Relaxed surfaces of YNiZn (P-62m)

Miller indices refer to the conventional cell with roughly a = 7.0 Å, c = 3.8 Å. A slab's termination, or an adsorbate's site, needn't be the most stable one. Unless it was free, the lattice is the bulk crystal's, which may come from another functional.

A (11-21) slab (15 Ni, 15 Y and 15 Zn atoms), relaxed in r2SCAN with the first 15 atoms held:
45
Lattice="7.9326 0 0 -1.3186 7.8223 0 0 0 26.8505" pbc="T T F"
Y 6.114 3.383 11.306
Y 2.319 6.591 11.306
Ni 3.966 1.564 11.535
Ni 0.883 4.171 11.535
Ni 0 0 12.813
Zn 4.992 5.904 12.76
Y 3.03 3.583 13.272
Zn 2.361 0.543 13.478
Zn 0.143 2.418 13.478
Y 5.403 0.856 13.861
Y -0.054 5.47 13.861
Ni 5.731 3.651 14.09
Ni 2.648 6.259 14.09
Zn 0.143 0.17 15.315
Ni 1.765 2.088 15.368
Zn 1.459 1.726 7.864
Ni 3.025 3.577 7.931
Y 6.146 7.269 8.275
Zn 5.392 4.121 8.449
Zn 3.167 6.002 8.449
Y 4.356 1.289 8.788
Y 0.547 4.51 8.788
Ni 7.04 2.08 8.923
Ni 0.881 7.288 8.923
Ni 4.895 5.789 10.198
Zn 3.207 3.793 10.305
Y 1.238 1.464 10.772
Zn 6.295 0.365 10.924
Zn -0.687 6.268 10.924
Y 4.828 5.71 15.804
Zn 4.128 2.638 16.037
Zn 1.915 4.509 16.037
Y 7.173 2.928 16.381
Y 1.695 7.559 16.381
Ni 5.723 0.568 16.783
Ni -0.392 5.738 16.783
Zn 1.912 2.261 17.92
Ni 3.595 4.251 17.881
Y 6.598 7.803 18.347
Zn 5.947 4.7 18.518
Zn 3.646 6.645 18.518
Ni 2.753 0.003 18.941
Ni -0.455 2.715 18.941
Y 4.729 1.957 18.95
Y 1.144 4.989 18.95

A (11-20) slab (9 Ni, 9 Y and 9 Zn atoms), relaxed in r2SCAN with the first 9 atoms held:
27
Lattice="3.742 0 0 0 12.115 0 0 0 24.8095" pbc="T T F"
Zn 1.871 1.452 11.147
Zn 1.871 10.663 11.147
Ni 0 0 11.986
Ni 1.871 4.038 11.986
Ni 1.871 8.077 11.986
Y 0 6.057 12.614
Y 0 2.484 13.42
Y 0 9.63 13.42
Zn 1.871 0 13.662
Zn 1.871 4.635 7.855
Zn 1.871 7.479 7.855
Ni 1.871 2.141 8.589
Ni 0 6.057 8.594
Ni 1.871 9.974 8.589
Y 0 0 9.108
Y 0 3.506 9.959
Y 0 8.609 9.959
Zn 1.871 6.057 10.264
Zn 1.871 4.556 14.595
Zn 1.871 7.559 14.595
Ni 0 6.057 15.414
Ni 1.871 2.059 15.54
Ni 1.871 10.056 15.54
Y 0 0 16.06
Y 0 3.591 16.817
Y 0 8.524 16.817
Zn 1.871 6.057 16.885

A (0001) slab (9 Ni, 9 Y and 9 Zn atoms), relaxed in r2SCAN with the first 9 atoms held:
27
Lattice="6.9946 0 0 -3.4973 6.0575 0 0 0 24.6549" pbc="T T F"
Zn 1.677 0 11.392
Zn -0.838 1.452 11.392
Ni 3.497 2.019 11.392
Ni 0 4.038 11.392
Zn 2.659 4.606 11.392
Ni 0 0 13.263
Y 4.126 0 13.263
Y 1.434 2.484 13.263
Y -2.063 3.573 13.263
Zn 1.868 0 7.721
Zn -0.934 1.618 7.721
Ni 3.497 2.019 7.746
Ni 0 4.038 7.746
Zn 2.563 4.439 7.721
Ni 0 0 9.326
Y 4.168 0 9.534
Y 1.413 2.448 9.534
Y -2.084 3.61 9.534
Zn 1.741 0 15.097
Zn -0.87 1.507 15.097
Zn 2.627 4.55 15.097
Ni 3.497 2.019 15.25
Ni 0 4.038 15.25
Ni 0 0 16.808
Y 4.237 0 16.899
Y 1.379 2.388 16.899
Y -2.118 3.669 16.899

A (10-10) slab (9 Ni, 9 Y and 9 Zn atoms), relaxed in r2SCAN with the first 12 atoms held:
27
Lattice="3.742 0 0 0 6.9946 0 0 0 32.9052" pbc="T T F"
Zn 1.871 0.838 13.14
Ni 1.871 3.497 13.707
Y 0 5.56 14.173
Y 0 2.063 15.261
Ni 1.871 0 15.727
Zn 1.871 4.336 16.294
Zn 1.871 1.821 17.746
Ni 0 3.497 17.746
Y 0 6.366 17.746
Zn 1.871 4.336 19.198
Ni 1.871 0 19.765
Y 0 2.063 20.23
Ni 1.871 0.098 7.847
Y 0 2.03 8.216
Y 0 5.586 9.215
Ni 1.871 3.486 9.697
Zn 1.871 0.849 10.261
Y 0 2.883 11.685
Zn 1.871 5.318 11.679
Ni 0 6.989 11.676
Y 0 5.515 21.273
Ni 1.871 3.434 21.966
Zn 1.871 0.835 22.255
Zn 1.871 5.29 23.677
Ni 0 6.919 23.729
Y 0 2.751 23.829
Zn 1.871 0.522 25.063

A (20-21) slab (15 Ni, 15 Y and 15 Zn atoms), relaxed in r2SCAN with the first 16 atoms held:
45
Lattice="6.9946 0 0 3.4973 9.6282 0 0 0 26.317" pbc="T T F"
Zn 6.156 0.541 11.133
Y 4.126 2.909 11.181
Ni 6.995 2.909 11.181
Zn 6.156 5.276 11.23
Ni 3.497 0.184 11.574
Y 8.429 7.38 11.604
Zn 1.677 4.363 12.358
Y 1.434 1.346 13.112
Ni 3.497 8.542 13.143
Zn 6.156 3.449 13.487
Y 4.126 5.817 13.536
Ni 6.995 5.817 13.536
Zn 6.156 8.185 13.584
Ni 3.497 3.093 13.928
Y 4.932 0.661 13.959
Zn 8.671 7.272 14.713
Zn 5.103 8.075 7.92
Y 4.991 5.09 8.509
Ni 3.655 2.675 8.651
Y 7.661 9.577 8.801
Zn 2.636 7.24 8.852
Ni 3.525 9.543 8.944
Zn 6.141 2.232 8.975
Ni 6.992 6.898 9.115
Y 8.443 4.456 9.303
Zn 1.714 1.459 9.905
Ni 3.509 5.621 10.692
Y 4.974 8.033 10.811
Y 8.408 4.248 15.405
Ni 7.011 1.813 15.614
Zn 6.187 6.363 15.836
Zn 2.622 1.488 15.896
Y 4.133 8.703 15.865
Ni 7.067 8.742 15.907
Y 4.976 3.6 16.314
Ni 3.506 6.002 16.39
Zn 5.224 0.569 17.175
Ni 7.148 4.847 17.753
Y 8.484 7.222 17.782
Ni 3.444 2.092 18.077
Zn 6.143 9.382 18.083
Zn 2.627 4.379 18.155
Y 7.639 2.062 18.282
Ni 3.722 8.908 18.412
Y 5.037 6.434 18.557

A (21-31) slab (18 Ni, 18 Y and 18 Zn atoms), relaxed in r2SCAN with the first 22 atoms held:
54
Lattice="7.9326 0 0 0.4466 10.234 0 0 0 26.6923" pbc="T T F"
Y 3.03 0.643 11.205
Ni 5.731 1.464 11.23
Ni 3.53 5.319 11.556
Zn 3.674 7.827 11.596
Ni 1.329 9.173 11.881
Zn 1.909 3.448 11.984
Zn 5.891 6.011 12.064
Y 1.001 6.41 12.357
Y 7.879 1.329 13.059
Y 4.795 3.303 13.158
Ni 7.497 4.124 13.183
Zn 4.992 0.252 13.549
Ni 5.296 7.978 13.509
Ni 2.648 1.599 13.834
Zn 3.674 6.108 13.937
Zn 7.656 8.671 14.017
Y 2.766 9.069 14.31
Y 1.711 3.988 15.012
Y 6.56 5.962 15.111
Ni 1.329 6.783 15.136
Ni 6.614 0.404 15.462
Zn 6.757 2.912 15.502
Zn 0.131 2.436 7.925
Ni 8.265 10.215 7.918
Ni 5.957 3.728 8.205
Zn 2.234 0.621 8.307
Zn 6.703 8.416 8.275
Y 5.332 1.14 8.467
Y 4.835 6.229 9.208
Ni 4.364 9.046 9.21
Y 1.7 8.196 9.292
Ni 1.853 2.627 9.631
Zn 1.835 5.086 9.717
Ni 7.512 6.505 9.838
Zn 4.151 3.393 10.01
Zn 0.079 0.775 10.155
Y 7.15 3.767 10.452
Y 6.522 8.873 11.143
Zn 1.04 1.089 15.945
Ni 4.466 4.288 15.922
Zn 5.444 8.763 15.859
Y 4.069 1.47 16.217
Y 3.532 6.69 16.917
Y 0.395 8.638 17.025
Ni 3.085 9.504 17.141
Ni 0.483 3.072 17.376
Zn 0.561 5.531 17.407
Ni 6.268 6.916 17.618
Zn 6.71 1.261 17.812
Zn 2.843 3.712 17.849
Y 5.933 4.131 18.246
Y 5.254 9.291 18.739
Ni 4.371 1.811 18.77
Y 1.662 1.174 18.871

A (21-30) slab (15 Ni, 15 Y and 15 Zn atoms), relaxed in r2SCAN with the first 14 atoms held:
45
Lattice="3.742 0 0 0 18.5059 0 0 0 25.9844" pbc="T T F"
Y 0 9.728 11.054
Ni 0 0 11.466
Ni 1.871 14.54 12.229
Y 0 2.711 12.405
Zn 1.871 7.877 12.658
Ni 1.871 10.575 12.992
Zn 1.871 0.317 13.112
Zn 1.871 5.025 13.207
Y 0 12.676 13.228
Y 0 16.337 13.344
Ni 0 6.609 13.755
Ni 1.871 2.644 14.519
Y 0 9.32 14.694
Zn 1.871 14.486 14.947
Ni 1.871 1.23 7.863
Y 0 8.061 7.924
Zn 1.871 13.151 8.272
Ni 1.871 15.704 8.54
Y 0 17.883 8.649
Zn 1.871 5.645 8.692
Zn 1.871 10.407 8.71
Y 0 3.061 8.752
Ni 0 11.868 9.218
Ni 1.871 7.973 9.746
Y 0 14.656 10.156
Zn 1.871 1.24 10.349
Ni 1.871 3.932 10.582
Zn 1.871 12.24 10.89
Zn 1.871 16.926 10.907
Y 0 6.065 10.964
Y 0 0.747 15.448
Zn 1.871 6.931 15.407
Ni 1.871 17.084 15.427
Zn 1.871 11.56 15.465
Y 0 4.459 15.599
Ni 0 13.169 16.031
Ni 1.871 9.223 16.868
Y 0 15.889 17.017
Zn 1.871 2.643 17.208
Ni 1.871 5.191 17.39
Zn 1.871 13.443 17.463
Zn 1.871 18.368 17.631
Y 0 7.29 17.708
Y 0 10.985 17.835
Ni 0 1.315 18.016
